Relaxed crystal structures

ZrSn (Fm-3m), relaxed in r2SCAN:
{"group": "Fm-3m", "cell": {"a": 5.843}, "sites": [["Zr", "4a", 0, 0, 0], ["Sn", "4b", 0.5, 0.5, 0.5]]}

ZrSb (Fm-3m), relaxed in r2SCAN:
{"group": "Fm-3m", "cell": {"a": 5.845}, "sites": [["Zr", "4a", 0, 0, 0], ["Sb", "4b", 0.5, 0.5, 0.5]]}
